Relaxed structures from a DFT study of interstitial H in amorphous In-Ga-Zn oxide (In:Ga:Zn = 1:1:2)

They can include metastable forms and reference structures, such as a clean host or a free molecule. Learned potentials proposed many of the starting structures, and made any amorphous part.

A periodic cell (Ga18HIn18O90Zn36, charge -1), relaxed in r2SCAN:
163
Lattice="12.7268 0 0 0 12.7268 0 0 0 12.7268" pbc="T T T"
O 8.847 2.322 0.021
In 4.467 2.362 0.277
O 4.408 0.253 0.482
Zn 10.73 9.841 0.574
Ga 10.568 2.351 0.766
Ga 2.093 4.903 0.777
In 5.66 5.734 0.8
Zn 7.782 0.913 0.862
O 7.798 4.931 0.868
O 3.497 6.114 0.874
O 11.208 0.389 0.963
Ga 9.567 5.517 1.018
O 12.243 8.632 1.062
Zn 0.594 0.257 1.166
O 10.851 4.176 1.244
Zn 8.059 10.834 1.258
O 1.343 11.281 1.296
O 0.543 2.124 1.496
Zn 2.575 7.772 1.586
O 6.358 1.952 1.677
In 5.301 9.573 1.978
O 5.863 7.594 2.142
Zn 7.172 3.641 2.315
O 6.185 11.385 2.332
O 8.674 12.453 2.259
O 10.8 10.674 2.407
O 3.83 2.36 2.456
O 1.482 4.464 2.452
O 9.279 6.55 2.497
In 4.952 0.455 2.562
O 3.343 9.541 2.627
Ga 10.536 12.552 2.61
O 10.555 2.049 2.741
O 8.147 9.395 2.743
Zn 1.974 2.396 2.839
In 12.232 3.655 2.791
O 5.655 4.897 2.78
Zn 7.675 7.504 2.923
Ga 2.249 11.049 2.882
Zn 12.646 8.756 2.99
O 1.493 7.507 3.18
O 3.138 12.51 3.528
Ga 9.777 9.7 3.592
O 8.229 3.768 3.905
O 11.92 5.416 3.899
Ga 10.454 6.549 3.877
O 10.959 8.316 3.923
Zn 1.585 5.683 4.006
O 0.918 10.284 3.958
Ga 9.443 2.469 4.128
In 4.541 3.554 4.056
In 4.958 6.668 4.058
In 7.422 11.8 4.09
O 11.57 12.657 4.178
O 0.731 2.657 4.382
O 5.768 0.529 4.55
O 8.427 0.946 4.642
O 3.467 5.223 4.567
In 2.869 8.449 4.608
O 6.959 6.95 4.807
O 9.075 10.725 4.982
Ga 12.554 11.346 5.029
O 6.263 10.288 5.162
Zn 12.217 1.48 5.302
O 9.645 5.858 5.345
Zn 3.858 0.368 5.353
Zn 7.732 5.066 5.372
Zn 6.894 1.908 5.499
O 3.541 2.284 5.548
O 3.348 10.322 5.545
O 6.033 3.653 5.599
O 10.503 2.502 5.67
Zn 7.184 8.691 5.701
O 1.1 5.205 5.939
Zn 11.83 5.263 5.866
O 11.701 10.029 5.993
H 2.613 10.603 6.107
O 0.756 12.544 6.103
Zn 9.481 0.793 6.242
In 1.851 3.299 6.251
O 1.577 8.216 6.252
Ga 4.98 10.664 6.413
Ga 12.657 8.712 6.837
O 11.606 7.192 6.924
Zn 9.504 6.736 7.02
O 8.65 8.613 6.973
In 9.86 10.365 6.955
Zn 4.879 3.145 7.099
Zn 1.989 6.496 7.08
O 4.409 12.266 7.061
O 8.119 1.89 7.177
O 10.467 12.303 7.19
O 0.391 2.203 7.406
Zn 9.548 3.462 7.415
O 8.261 5.01 7.402
O 11.31 4.615 7.596
O 3.842 6.626 7.655
Ga 0.727 0.42 7.809
O 5.525 9.579 7.781
O 3.171 3.719 7.932
O 5.586 1.756 8.27
O 0.148 9.479 8.511
Ga 11.735 6.262 8.582
Zn 4.967 7.903 8.566
Ga 7.319 1.204 8.684
Ga 3.899 5.208 8.776
O 0.923 6.537 8.833
O 2.224 0.209 8.905
Zn 10.553 0.347 8.866
O 5.628 4.502 8.94
Ga 7.279 5.36 8.945
O 6.783 7.143 8.932
In 4.232 0.448 9.046
O 10.291 2.328 8.976
O 7.473 12.121 9.005
In 12.121 3.278 9.071
O 9.957 6.979 9.075
In 8.42 8.42 9.107
Zn 6.078 10.791 9.139
O 9.81 10.059 9.219
O 12.467 12.618 9.339
In 1.546 8.45 9.642
O 3.61 8.351 10.013
Zn 11.555 9.641 10.031
O 11.715 5.173 10.135
Zn 5.723 3.038 10.229
O 7.473 2.151 10.262
O 0.999 3.312 10.348
O 7.185 9.624 10.334
O 8.25 4.859 10.447
O 3.105 5.343 10.442
O 4.765 11.607 10.416
Ga 1.345 12.234 10.359
O 9.764 0.141 10.616
Zn 2.889 3.309 10.577
Zn 0.977 5.382 10.583
O 4.191 1.917 10.713
Zn 9.92 5.754 10.699
Zn 9.383 2.148 10.769
O 1.885 10.551 10.778
In 8.525 11.236 10.82
O 12.694 8.295 11.035
Zn 3.658 9.852 11.331
In 11.543 0.091 11.64
Zn 3.612 6.928 11.601
Zn 6.307 8.621 11.634
O 11.781 10.751 11.734
O 0.933 0.494 11.846
O 11.397 2.264 11.774
O 5.571 6.99 11.898
Zn 7.62 3.81 11.974
Zn 0.684 2.526 12.167
O 5.642 3.899 12.219
Ga 5.445 11.91 12.156
O 7.236 12.206 12.324
O 10.237 6.559 12.409
O 0.846 5.764 12.479
Zn 12.118 7.041 12.52
In 0.831 9.773 12.539
O 9.012 10.057 12.521
O 2.586 3.329 12.636
O 2.595 8.563 12.572
O 5.218 10.054 12.605

A periodic cell (Ga18HIn18O90Zn36, charge -1), relaxed in HSE06:
163
Lattice="12.7268 0 0 0 12.7268 0 0 0 12.7268" pbc="T T T"
O 8.844 2.321 0.026
In 4.472 2.366 0.29
O 4.428 0.268 0.487
Zn 10.734 9.834 0.553
Ga 10.558 2.356 0.775
Ga 2.094 4.907 0.766
In 5.655 5.731 0.797
Zn 7.772 0.912 0.861
O 7.803 4.939 0.871
O 3.496 6.113 0.867
O 11.209 0.386 0.977
Ga 9.57 5.522 1.017
O 12.259 8.641 1.055
Zn 0.59 0.259 1.157
O 10.849 4.18 1.241
Zn 8.069 10.829 1.258
O 1.352 11.287 1.297
O 0.542 2.13 1.493
Zn 2.586 7.775 1.587
O 6.356 1.952 1.686
In 5.29 9.581 1.981
O 5.852 7.609 2.131
Zn 7.174 3.651 2.316
O 6.178 11.377 2.347
O 8.669 12.448 2.259
O 1.466 4.479 2.437
O 10.776 10.657 2.387
O 3.836 2.365 2.465
O 9.277 6.541 2.499
In 4.958 0.457 2.564
O 3.346 9.548 2.634
Ga 10.524 12.522 2.599
O 10.565 2.075 2.741
O 8.144 9.38 2.726
Zn 1.973 2.43 2.823
In 12.228 3.666 2.782
O 5.654 4.904 2.769
Zn 7.665 7.495 2.905
Ga 2.25 11.052 2.885
Zn 12.649 8.757 2.99
O 1.501 7.517 3.184
O 3.162 12.495 3.526
Ga 9.766 9.685 3.576
O 8.213 3.728 3.928
O 11.899 5.404 3.903
Ga 10.447 6.547 3.88
O 10.954 8.312 3.91
Zn 1.602 5.686 3.995
In 4.959 6.674 4.043
O 0.907 10.308 3.953
Ga 9.449 2.448 4.129
In 4.543 3.561 4.053
In 7.418 11.795 4.093
O 11.551 12.637 4.157
O 0.725 2.675 4.373
O 5.778 0.531 4.538
O 3.482 5.228 4.539
O 8.434 0.925 4.638
In 2.886 8.44 4.605
O 6.944 6.956 4.794
O 9.063 10.695 4.968
Ga 12.54 11.347 5.031
O 6.272 10.305 5.19
Zn 3.877 0.38 5.348
Zn 12.218 1.469 5.254
O 9.628 5.876 5.343
Zn 7.732 5.069 5.371
Zn 6.909 1.916 5.476
O 3.529 2.293 5.534
O 6.017 3.642 5.59
O 3.349 10.296 5.567
O 10.507 2.473 5.667
Zn 7.189 8.693 5.69
O 1.123 5.207 5.93
Zn 11.857 5.276 5.868
O 11.708 10.03 6.008
H 2.618 10.524 6.148
O 0.687 12.588 6.101
In 1.855 3.304 6.246
O 1.58 8.218 6.234
Zn 9.471 0.795 6.251
Ga 4.976 10.668 6.426
Ga 12.67 8.71 6.84
O 11.619 7.192 6.923
In 9.855 10.345 6.939
Zn 9.507 6.728 7.027
O 8.645 8.613 6.977
Zn 4.874 3.131 7.096
Zn 1.996 6.506 7.081
O 4.402 12.27 7.063
O 8.11 1.889 7.179
O 10.396 12.274 7.21
O 0.437 2.235 7.44
Zn 9.548 3.456 7.427
O 8.259 5.005 7.409
O 11.316 4.618 7.589
O 3.845 6.626 7.672
Ga 0.742 0.449 7.81
O 5.505 9.594 7.8
O 3.179 3.735 7.909
O 5.575 1.746 8.28
O 0.17 9.468 8.511
Ga 11.74 6.262 8.577
Zn 4.968 7.908 8.568
Ga 7.311 1.204 8.683
Ga 3.907 5.201 8.776
O 0.921 6.547 8.833
O 2.227 0.196 8.907
Zn 10.57 0.336 8.87
O 6.795 7.145 8.935
O 10.317 2.32 8.976
O 5.633 4.505 8.954
Ga 7.281 5.362 8.952
O 7.462 12.129 9.029
In 4.225 0.448 9.057
In 12.129 3.288 9.061
O 9.963 6.986 9.068
In 8.423 8.42 9.101
O 9.808 10.042 9.215
Zn 6.08 10.79 9.158
O 12.475 12.618 9.316
In 1.543 8.446 9.656
O 3.595 8.351 10.022
Zn 11.562 9.648 10.022
O 11.716 5.171 10.118
O 7.484 2.162 10.248
Zn 5.726 3.029 10.228
O 7.196 9.614 10.335
O 0.986 3.312 10.358
O 3.108 5.339 10.436
O 4.763 11.619 10.424
Ga 1.325 12.228 10.35
O 8.255 4.867 10.451
O 9.773 0.121 10.62
Zn 2.88 3.314 10.603
Zn 0.975 5.377 10.577
O 4.187 1.924 10.713
Zn 9.925 5.767 10.694
Zn 9.388 2.127 10.769
O 1.877 10.559 10.784
In 8.521 11.233 10.816
O 12.7 8.307 11.036
Zn 3.646 9.854 11.338
Zn 3.625 6.928 11.598
In 11.528 0.087 11.662
Zn 6.322 8.631 11.659
O 11.793 10.758 11.731
O 0.907 0.487 11.833
O 11.38 2.247 11.791
O 5.58 6.996 11.915
Zn 7.622 3.819 11.978
Zn 0.668 2.519 12.167
O 5.644 3.892 12.237
Ga 5.446 11.912 12.16
O 7.234 12.199 12.323
O 10.246 6.557 12.411
O 0.851 5.764 12.471
Zn 12.129 7.05 12.519
In 0.835 9.785 12.542
O 9.012 10.062 12.508
O 2.587 8.576 12.579
O 5.219 10.059 12.613
O 2.595 3.326 12.651

A periodic cell (Ga18In18O90Zn36), relaxed in r2SCAN:
162
Lattice="12.7268 0 0 0 12.7268 0 0 0 12.7268" pbc="T T T"
O 8.879 2.322 0.026
In 4.433 2.362 0.298
O 4.394 0.256 0.52
Zn 10.705 9.842 0.547
Ga 10.598 2.359 0.792
In 5.666 5.679 0.76
Zn 7.803 0.917 0.868
Ga 2.114 4.909 0.853
O 7.808 4.898 0.909
O 3.528 6.127 0.935
O 11.228 0.384 0.968
O 12.213 8.614 1.04
Ga 9.587 5.477 1.071
Zn 0.573 0.221 1.15
Zn 8.069 10.866 1.228
O 10.899 4.162 1.323
O 1.334 11.244 1.284
O 0.654 2.063 1.607
Zn 2.607 7.789 1.634
O 6.368 1.952 1.662
In 5.302 9.642 2.04
Zn 7.183 3.596 2.347
O 5.833 7.647 2.283
O 8.682 12.447 2.265
O 10.818 10.651 2.402
O 6.16 11.452 2.377
O 3.799 2.396 2.494
O 1.522 4.558 2.538
In 4.968 0.53 2.592
O 9.266 6.505 2.555
Ga 10.541 12.548 2.609
O 5.638 4.814 2.735
O 8.147 9.445 2.709
O 3.334 9.558 2.667
O 10.555 2.013 2.757
In 12.372 3.616 2.824
Ga 2.261 11.119 2.847
Zn 7.743 7.583 2.924
Zn 12.533 8.827 2.923
Zn 2.006 1.843 3.084
O 1.495 7.606 3.247
O 2.961 12.7 3.47
Ga 9.767 9.723 3.604
Ga 10.468 6.527 3.921
O 10.929 8.312 3.936
O 0.881 10.337 3.938
O 8.172 3.7 3.989
O 11.936 5.394 3.959
Zn 1.52 5.779 4.045
In 5.233 6.504 3.969
Ga 9.457 2.444 4.141
In 4.343 3.655 4.072
In 7.413 11.814 4.122
O 11.549 12.63 4.183
O 0.731 2.579 4.449
O 3.533 5.601 4.527
O 5.718 0.574 4.575
O 8.389 0.948 4.659
In 2.37 8.886 4.674
O 7.005 7.033 4.86
O 9.084 10.725 5.002
Ga 12.529 11.368 5.093
O 6.294 10.309 5.167
Zn 12.148 1.451 5.34
Zn 3.884 0.365 5.447
Zn 6.86 2.015 5.428
Zn 7.776 5.04 5.443
O 9.636 5.849 5.38
O 3.411 10.412 5.383
O 3.46 2.312 5.526
O 5.918 3.746 5.567
O 10.48 2.492 5.705
Zn 7.184 8.776 5.837
O 1.157 5.169 5.935
Zn 11.856 5.232 5.919
O 11.708 10.019 6.03
O 0.657 12.626 6.136
Zn 9.395 0.807 6.291
In 1.771 3.23 6.363
O 1.506 8.149 6.356
Ga 4.892 10.608 6.365
Ga 12.598 8.697 6.938
O 11.585 7.16 6.971
O 8.682 8.608 7.027
In 9.853 10.381 6.984
Zn 4.884 3.203 7.133
Zn 2.014 6.438 7.122
Zn 9.515 6.734 7.061
O 4.486 12.245 7.111
O 8.058 1.958 7.166
O 10.437 12.327 7.197
Zn 9.561 3.462 7.449
O 8.265 5.011 7.439
O 0.358 2.204 7.545
O 11.334 4.596 7.649
O 3.861 6.637 7.675
O 5.575 9.536 7.715
Ga 0.696 0.411 7.868
O 3.162 3.751 7.951
O 5.536 1.788 8.289
Ga 11.735 6.241 8.64
Zn 4.984 7.918 8.597
O 0.127 9.487 8.573
Ga 7.274 1.225 8.664
Ga 3.908 5.232 8.814
O 2.212 0.185 8.924
Zn 10.533 0.34 8.886
O 0.927 6.521 8.866
O 10.261 2.324 9.017
O 5.629 4.502 8.952
Ga 7.28 5.359 8.983
O 6.793 7.141 8.981
O 7.465 12.142 8.982
In 4.221 0.434 9.067
O 9.959 6.972 9.128
Zn 6.069 10.801 9.067
In 12.088 3.268 9.198
In 8.43 8.418 9.157
O 9.805 10.074 9.245
O 12.445 12.592 9.393
In 1.555 8.445 9.658
O 3.622 8.356 10.038
Zn 11.543 9.644 10.076
Zn 5.699 3.027 10.238
O 11.711 5.179 10.206
O 7.434 2.128 10.272
O 7.154 9.649 10.314
O 1.014 3.336 10.401
O 4.78 11.593 10.431
Ga 1.353 12.211 10.388
O 8.247 4.838 10.478
O 3.135 5.365 10.484
O 9.757 0.144 10.644
Zn 2.899 3.325 10.597
Zn 0.997 5.386 10.636
O 4.171 1.907 10.745
Zn 9.902 5.752 10.749
Zn 9.33 2.125 10.78
O 1.894 10.529 10.796
In 8.498 11.252 10.804
O 12.698 8.273 11.054
Zn 3.676 9.859 11.352
In 11.554 0.104 11.635
Zn 3.616 6.955 11.647
Zn 6.334 8.673 11.669
O 11.463 2.277 11.818
O 11.785 10.754 11.758
O 0.954 0.486 11.865
Zn 7.622 3.787 11.998
O 5.587 7.05 11.978
Zn 0.741 2.514 12.228
O 5.639 3.885 12.224
Ga 5.437 11.926 12.177
O 7.234 12.205 12.347
O 0.885 5.781 12.53
O 10.231 6.534 12.465
Zn 12.116 7.001 12.527
In 0.828 9.737 12.535
O 8.984 10.035 12.492
O 2.614 8.562 12.61
O 2.589 3.359 12.663
O 5.225 10.071 12.661
